Relaxed structures from a DFT study of the reaction Cu* + NbF5(g) → [1 Nb in Cu's place, with 3 F adsorbed]* + CuF2(g) at a top Cu atom (originally bonded to 3 O) on bare CuO(111)

They can include metastable forms and reference structures, such as a clean host or a free molecule. Learned potentials proposed many of the starting structures, and made any amorphous part.

A slab (Cu63F3NbO64, net moment 1 μB), relaxed in r2SCAN+rVV10 with the first 32 atoms held:
131
Lattice="11.4928 0 0 -4.6043 12.0532 0 0 0 27.5" pbc="T T F"
O -0.957 4.084 6
O 1.908 4.104 6.036
O 4.789 4.084 6
O 7.654 4.104 6.036
O -3.258 10.11 6.002
O -0.391 10.13 6.024
O 2.489 10.11 6.002
O 5.355 10.13 6.024
Cu 0.477 5.282 6.406
Cu 3.379 5.284 6.414
Cu 6.224 5.282 6.406
Cu 9.125 5.284 6.414
Cu -1.823 11.306 6.404
Cu 1.077 11.31 6.412
Cu 3.924 11.306 6.404
Cu 6.823 11.31 6.412
Cu 1.653 2.388 6.542
Cu 4.533 2.367 6.522
Cu 7.399 2.388 6.542
Cu 10.28 2.367 6.522
Cu -0.644 8.418 6.542
Cu 2.236 8.392 6.523
Cu 5.103 8.418 6.542
Cu 7.982 8.392 6.523
O 1.373 0.529 6.86
O 4.236 0.52 6.859
O 7.12 0.529 6.86
O 9.982 0.52 6.859
O 1.934 6.548 6.859
O 7.68 6.548 6.859
O -0.93 6.558 6.861
O 4.816 6.558 6.861
O 10.302 2.593 8.439
O 2.308 8.602 8.438
O 8.052 8.61 8.436
O 1.654 2.571 8.465
O 4.549 2.562 8.453
O 7.411 2.571 8.458
O -0.598 8.572 8.477
O 5.155 8.581 8.467
Cu 1.364 0.722 8.817
Cu 4.227 0.717 8.837
Cu 7.107 0.719 8.797
Cu 9.983 0.751 8.807
Cu 4.878 6.741 8.832
Cu 2.011 6.777 8.824
Cu 7.758 6.78 8.817
Cu 0.247 3.8 8.895
Cu 3.097 3.766 8.872
Cu 5.993 3.784 8.883
Cu 8.846 3.785 8.863
Cu -0.869 6.742 8.855
Cu -2.012 9.795 8.915
Cu 0.837 9.765 8.891
Cu 3.741 9.803 8.893
Cu 6.586 9.786 8.875
O 4.539 4.946 9.349
O 7.424 4.983 9.335
O 2.27 10.955 9.337
O -1.205 4.961 9.371
O 1.69 4.983 9.365
O -0.578 10.946 9.431
O -3.469 10.966 9.358
O 5.171 10.986 9.357
O 9.928 1.016 10.735
O 1.318 1.056 10.73
O 7.073 1.052 10.69
O 4.167 0.975 10.781
O -0.74 7.042 10.811
O 2.122 7.046 10.779
O 4.997 7.042 10.76
O 7.87 7.019 10.761
Cu -0.141 2.217 11.184
Cu 2.754 2.209 11.235
Cu 5.599 2.183 11.19
Cu 8.504 2.239 11.172
Cu 2.33 11.306 11.23
Cu -1.203 5.231 11.304
Cu 4.561 5.245 11.262
Cu 7.417 5.219 11.269
Cu 1.683 5.251 11.295
Cu -2.188 8.197 11.31
Cu 0.716 8.229 11.305
Cu 3.567 8.239 11.278
Cu 6.463 8.224 11.266
Cu -3.445 11.296 11.267
Cu 5.203 11.255 11.295
Cu -0.558 11.203 11.364
O 4.185 3.405 11.634
O 7.02 3.394 11.611
O 9.938 3.397 11.616
O 1.299 3.425 11.674
O -3.591 9.441 11.676
O 5.046 9.42 11.74
O 2.14 9.474 11.739
O -0.721 9.369 12.003
O 2.449 11.653 13.133
O 4.509 5.386 13.226
O 7.355 5.448 13.214
O -3.425 11.547 13.194
O 5.219 11.57 13.234
O -1.315 5.375 13.277
O 1.614 5.525 13.282
O -0.464 11.467 13.277
Cu 4.291 3.541 13.562
Cu 1.387 3.645 13.595
Cu 7.25 3.614 13.595
Cu 3.092 6.662 13.637
Cu 5.905 6.696 13.622
Cu -3.691 9.668 13.599
Cu 4.82 9.688 13.643
Cu -0.197 0.738 13.703
Cu 2.66 0.697 13.716
Cu 5.586 0.739 13.726
Cu 8.442 0.727 13.716
Cu 9.926 3.544 13.674
Cu 0.102 6.608 13.7
Cu 8.741 6.665 13.709
Cu 2.326 9.798 13.657
O 4.457 7.855 13.914
O 7.337 7.915 13.957
O 1.128 8.315 13.991
Nb -0.452 9.503 14.045
O 1.243 1.917 14.089
O 7.079 1.89 14.138
O 9.833 1.817 14.237
O 4.129 1.852 14.152
O -1.31 7.801 14.185
F -2.101 10.04 14.982
F 3.602 10.126 15.077
F 0.49 10.368 15.454

A slab (Cu63F3NbO64, net moment 1 μB), relaxed in r2SCAN+rVV10 with the first 32 atoms held:
131
Lattice="11.4928 0 0 -4.6043 12.0532 0 0 0 27.5" pbc="T T F"
O -0.957 4.084 6
O 1.908 4.104 6.036
O 4.789 4.084 6
O 7.654 4.104 6.036
O -3.258 10.11 6.002
O -0.391 10.13 6.024
O 2.489 10.11 6.002
O 5.355 10.13 6.024
Cu 0.477 5.282 6.406
Cu 3.379 5.284 6.414
Cu 6.224 5.282 6.406
Cu 9.125 5.284 6.414
Cu -1.823 11.306 6.404
Cu 1.077 11.31 6.412
Cu 3.924 11.306 6.404
Cu 6.823 11.31 6.412
Cu 1.653 2.388 6.542
Cu 4.533 2.367 6.522
Cu 7.399 2.388 6.542
Cu 10.28 2.367 6.522
Cu -0.644 8.418 6.542
Cu 2.236 8.392 6.523
Cu 5.103 8.418 6.542
Cu 7.982 8.392 6.523
O 1.373 0.529 6.86
O 4.236 0.52 6.859
O 7.12 0.529 6.86
O 9.982 0.52 6.859
O 1.934 6.548 6.859
O 7.68 6.548 6.859
O -0.93 6.558 6.861
O 4.816 6.558 6.861
O 4.564 2.561 8.45
O 10.306 2.593 8.438
O 2.312 8.613 8.432
O 8.062 8.616 8.435
O 1.665 2.56 8.463
O 7.417 2.562 8.463
O -0.589 8.579 8.476
O 5.161 8.582 8.465
Cu 1.387 0.721 8.83
Cu 4.248 0.726 8.845
Cu 7.124 0.717 8.825
Cu 10.003 0.761 8.813
Cu -0.877 6.741 8.845
Cu 4.883 6.728 8.824
Cu 1.999 6.774 8.792
Cu 7.757 6.782 8.81
Cu 0.256 3.783 8.895
Cu 3.108 3.753 8.876
Cu 6.001 3.774 8.898
Cu 8.848 3.775 8.869
Cu -2.002 9.801 8.92
Cu 0.848 9.778 8.895
Cu 3.747 9.815 8.883
Cu 6.596 9.792 8.867
O 1.695 4.967 9.335
O 7.434 4.979 9.342
O 5.181 10.999 9.339
O -1.198 4.946 9.374
O 4.547 4.93 9.366
O -3.46 10.969 9.376
O -0.568 10.957 9.435
O 2.281 10.963 9.369
O 7.124 1.049 10.734
O 9.978 1.03 10.75
O 1.385 1.067 10.747
O 2.078 7.039 10.71
O 4.998 7.032 10.74
O 7.851 7.045 10.745
O 4.212 1 10.79
O -0.776 7.055 10.789
Cu 8.551 2.24 11.235
Cu 3.547 8.201 11.17
Cu 6.441 8.238 11.241
Cu -0.077 2.211 11.261
Cu 2.813 2.244 11.289
Cu 5.652 2.19 11.26
Cu -1.219 5.241 11.282
Cu 4.564 5.247 11.284
Cu 1.671 5.257 11.253
Cu 7.382 5.25 11.262
Cu -2.208 8.217 11.311
Cu 0.687 8.221 11.292
Cu -3.455 11.311 11.283
Cu 2.323 11.287 11.286
Cu 5.173 11.261 11.27
Cu -0.576 11.229 11.361
O 4.27 3.419 11.745
O 7.068 3.418 11.684
O 10.005 3.399 11.741
O 1.333 3.452 11.721
O 2.168 9.408 11.665
O 4.98 9.411 11.657
O 7.876 9.452 11.703
O -0.728 9.382 12.001
O -1.41 5.433 13.207
O 4.414 5.528 13.204
O 7.227 5.572 13.154
O 1.571 5.673 13.167
O -3.528 11.536 13.224
O 5.102 11.506 13.24
O 2.329 11.559 13.209
O -0.616 11.515 13.294
Cu 9.76 3.598 13.65
Cu 1.499 3.716 13.643
Cu 7.2 3.695 13.624
Cu 0.067 6.601 13.631
Cu 2.98 6.821 13.618
Cu 2.09 9.481 13.551
Cu 4.743 9.674 13.564
Cu 7.626 9.692 13.611
Cu 2.539 0.748 13.712
Cu 5.478 0.744 13.667
Cu 8.314 0.697 13.651
Cu 11.19 0.724 13.654
Cu 4.098 3.671 13.677
Cu 8.673 6.708 13.707
Cu 5.797 6.799 13.675
O 1.101 1.926 14.002
O 6.958 1.883 13.994
O 9.728 1.789 14.087
O 4.03 1.861 14.065
O -1.273 7.818 14.134
O 4.32 7.989 14.123
O 7.272 7.964 14.056
Nb -0.704 9.637 14.075
O 0.851 9.538 14.948
F 2.756 4.114 15.049
F 8.511 4.076 15.041
F -2.109 10.206 15.236

A slab (Cu63F3NbO64, net moment 1 μB), relaxed in r2SCAN+rVV10 with the first 32 atoms held:
131
Lattice="11.4928 0 0 -4.6043 12.0532 0 0 0 27.5" pbc="T T F"
O -0.957 4.084 6
O 1.908 4.104 6.036
O 4.789 4.084 6
O 7.654 4.104 6.036
O -3.258 10.11 6.002
O -0.391 10.13 6.024
O 2.489 10.11 6.002
O 5.355 10.13 6.024
Cu 0.477 5.282 6.406
Cu 3.379 5.284 6.414
Cu 6.224 5.282 6.406
Cu 9.125 5.284 6.414
Cu -1.823 11.306 6.404
Cu 1.077 11.31 6.412
Cu 3.924 11.306 6.404
Cu 6.823 11.31 6.412
Cu 1.653 2.388 6.542
Cu 4.533 2.367 6.522
Cu 7.399 2.388 6.542
Cu 10.28 2.367 6.522
Cu -0.644 8.418 6.542
Cu 2.236 8.392 6.523
Cu 5.103 8.418 6.542
Cu 7.982 8.392 6.523
O 1.373 0.529 6.86
O 4.236 0.52 6.859
O 7.12 0.529 6.86
O 9.982 0.52 6.859
O 1.934 6.548 6.859
O 7.68 6.548 6.859
O -0.93 6.558 6.861
O 4.816 6.558 6.861
O 10.304 2.593 8.439
O 2.305 8.609 8.43
O 8.053 8.61 8.437
O 1.662 2.564 8.461
O 4.561 2.557 8.455
O 7.416 2.572 8.462
O -0.597 8.58 8.475
O 5.153 8.577 8.467
Cu 1.393 0.721 8.821
Cu 7.127 0.725 8.811
Cu 10.007 0.754 8.811
Cu -0.885 6.747 8.844
Cu 4.87 6.727 8.833
Cu 1.995 6.771 8.798
Cu 7.747 6.782 8.818
Cu 4.249 0.719 8.852
Cu 0.252 3.79 8.891
Cu 3.104 3.752 8.882
Cu 5.997 3.778 8.899
Cu 8.847 3.783 8.865
Cu -2.01 9.8 8.918
Cu 0.84 9.779 8.89
Cu 3.739 9.814 8.876
Cu 6.586 9.787 8.869
O 1.692 4.966 9.348
O 7.429 4.982 9.35
O 2.274 10.974 9.326
O 5.173 10.994 9.345
O 4.542 4.927 9.376
O -1.202 4.956 9.369
O -3.469 10.969 9.359
O -0.578 10.952 9.444
O 7.136 1.039 10.724
O 10.009 1.011 10.749
O 1.412 1.062 10.733
O 2.069 7.036 10.719
O 4.232 0.98 10.805
O 4.965 7.034 10.756
O 7.834 7.036 10.763
O -0.796 7.06 10.792
Cu -0.056 2.205 11.227
Cu 5.668 2.173 11.242
Cu 8.573 2.207 11.211
Cu 0.672 8.235 11.248
Cu 3.516 8.223 11.167
Cu 2.349 11.279 11.249
Cu 2.833 2.232 11.29
Cu 4.559 5.243 11.295
Cu 7.411 5.238 11.279
Cu -1.209 5.254 11.286
Cu 1.673 5.251 11.271
Cu -2.229 8.221 11.316
Cu 6.417 8.231 11.251
Cu 5.222 11.247 11.283
Cu -3.418 11.303 11.264
Cu -0.538 11.197 11.382
O 9.995 3.404 11.646
O 2.124 9.431 11.6
O 1.342 3.434 11.725
O 4.298 3.401 11.75
O 7.108 3.393 11.651
O 4.96 9.411 11.666
O 7.845 9.454 11.686
O -0.742 9.364 12.015
O 4.448 5.503 13.226
O 7.279 5.475 13.229
O 1.61 5.622 13.184
O -3.374 11.537 13.196
O 2.492 11.583 13.198
O -1.342 5.395 13.253
O -0.439 11.438 13.304
O 5.282 11.499 13.252
Cu 10.034 3.547 13.572
Cu 7.148 3.625 13.566
Cu 1.569 3.688 13.644
Cu -3.668 9.667 13.612
Cu 4.878 9.667 13.591
Cu 2.294 9.761 13.609
Cu -0.148 0.703 13.669
Cu 2.713 0.661 13.706
Cu 5.611 0.721 13.718
Cu 8.489 0.736 13.699
Cu 4.151 3.628 13.688
Cu 0.085 6.624 13.672
Cu 8.701 6.669 13.716
Cu 3.035 6.773 13.665
Cu 5.84 6.771 13.673
O 1.298 1.862 13.982
O 7.312 7.931 13.994
O 1.134 8.316 14.033
O 4.134 1.812 14.097
O 9.943 1.846 14.146
O 7.072 1.906 14.104
O 4.394 7.978 14.111
Nb -0.443 9.485 14.087
O -1.334 7.798 14.197
F -2.136 10.033 14.98
F 2.817 4.068 15.066
F 0.394 10.311 15.576

A slab (Cu63F3NbO64, net moment 1 μB), relaxed in r2SCAN+rVV10 with the first 32 atoms held:
131
Lattice="11.4928 0 0 -4.6043 12.0532 0 0 0 27.5" pbc="T T F"
O -0.957 4.084 6
O 1.908 4.104 6.036
O 4.789 4.084 6
O 7.654 4.104 6.036
O -3.258 10.11 6.002
O -0.391 10.13 6.024
O 2.489 10.11 6.002
O 5.355 10.13 6.024
Cu 0.477 5.282 6.406
Cu 3.379 5.284 6.414
Cu 6.224 5.282 6.406
Cu 9.125 5.284 6.414
Cu -1.823 11.306 6.404
Cu 1.077 11.31 6.412
Cu 3.924 11.306 6.404
Cu 6.823 11.31 6.412
Cu 1.653 2.388 6.542
Cu 4.533 2.367 6.522
Cu 7.399 2.388 6.542
Cu 10.28 2.367 6.522
Cu -0.644 8.418 6.542
Cu 2.236 8.392 6.523
Cu 5.103 8.418 6.542
Cu 7.982 8.392 6.523
O 1.373 0.529 6.86
O 4.236 0.52 6.859
O 7.12 0.529 6.86
O 9.982 0.52 6.859
O 1.934 6.548 6.859
O 7.68 6.548 6.859
O -0.93 6.558 6.861
O 4.816 6.558 6.861
O 4.566 2.563 8.448
O 10.307 2.602 8.437
O 2.3 8.602 8.441
O 8.048 8.612 8.435
O 1.663 2.555 8.469
O 7.422 2.565 8.466
O -0.601 8.582 8.47
O 5.149 8.586 8.462
Cu 1.361 0.705 8.827
Cu 4.233 0.72 8.824
Cu 7.109 0.714 8.817
Cu 9.982 0.761 8.796
Cu 4.884 6.742 8.824
Cu -0.872 6.754 8.845
Cu 2 6.774 8.823
Cu 7.755 6.787 8.823
Cu 0.259 3.795 8.89
Cu 3.108 3.759 8.865
Cu 6.006 3.785 8.881
Cu 8.853 3.788 8.864
Cu -2.018 9.794 8.922
Cu 0.836 9.771 8.895
Cu 3.734 9.805 8.893
Cu 6.58 9.787 8.877
O 4.549 4.945 9.337
O 7.436 4.986 9.346
O 5.165 10.996 9.331
O -1.194 4.967 9.367
O 1.7 4.972 9.352
O -3.476 10.949 9.39
O -0.581 10.95 9.42
O 2.268 10.954 9.365
O 1.312 1.038 10.74
O 7.067 1.041 10.727
O 9.916 1.035 10.717
O 5.017 7.037 10.742
O 4.17 0.988 10.757
O 2.085 7.027 10.778
O 7.865 7.049 10.766
O -0.751 7.078 10.792
Cu -0.14 2.201 11.202
Cu 2.757 2.203 11.223
Cu 5.603 2.188 11.199
Cu 8.501 2.23 11.202
Cu 4.621 5.24 11.25
Cu 3.551 8.194 11.244
Cu 1.726 5.217 11.284
Cu 7.467 5.238 11.276
Cu -1.15 5.265 11.28
Cu -2.197 8.222 11.343
Cu 0.693 8.24 11.324
Cu 6.447 8.252 11.282
Cu -0.621 11.228 11.343
Cu -3.495 11.285 11.307
Cu 2.278 11.283 11.276
Cu 5.12 11.268 11.257
O 4.19 3.412 11.623
O 7.038 3.409 11.645
O 9.941 3.428 11.632
O 1.305 3.4 11.666
O 2.159 9.419 11.739
O 4.951 9.422 11.672
O -3.591 9.442 11.789
O -0.733 9.408 12.026
O 5.041 11.59 13.145
O -1.151 5.391 13.249
O 4.679 5.384 13.212
O 7.509 5.427 13.225
O -3.584 11.566 13.215
O -0.721 11.593 13.244
O 2.207 11.59 13.202
O 1.772 5.431 13.257
Cu 1.392 3.609 13.593
Cu 4.269 3.572 13.559
Cu 7.137 3.619 13.569
Cu 9.987 3.553 13.564
Cu 3.295 6.61 13.637
Cu 4.967 9.691 13.608
Cu 2.015 9.752 13.633
Cu 11.096 0.724 13.724
Cu 2.435 0.783 13.715
Cu 5.378 0.779 13.731
Cu 8.225 0.761 13.668
Cu 0.301 6.559 13.705
Cu -2.55 6.675 13.684
Cu 6.076 6.693 13.66
Cu 7.551 9.685 13.697
O 7.522 7.835 14.018
O 4.631 7.872 13.953
O 1.02 1.944 14.143
O 6.827 1.938 14.145
F 1.834 7.814 14.088
Nb -0.837 9.738 14.112
O 3.925 1.919 14.162
O 9.676 1.894 14.16
O -1.048 7.838 14.151
O 0.677 9.967 14.999
F 6.19 10.069 15.052
F -2.231 10.221 15.297
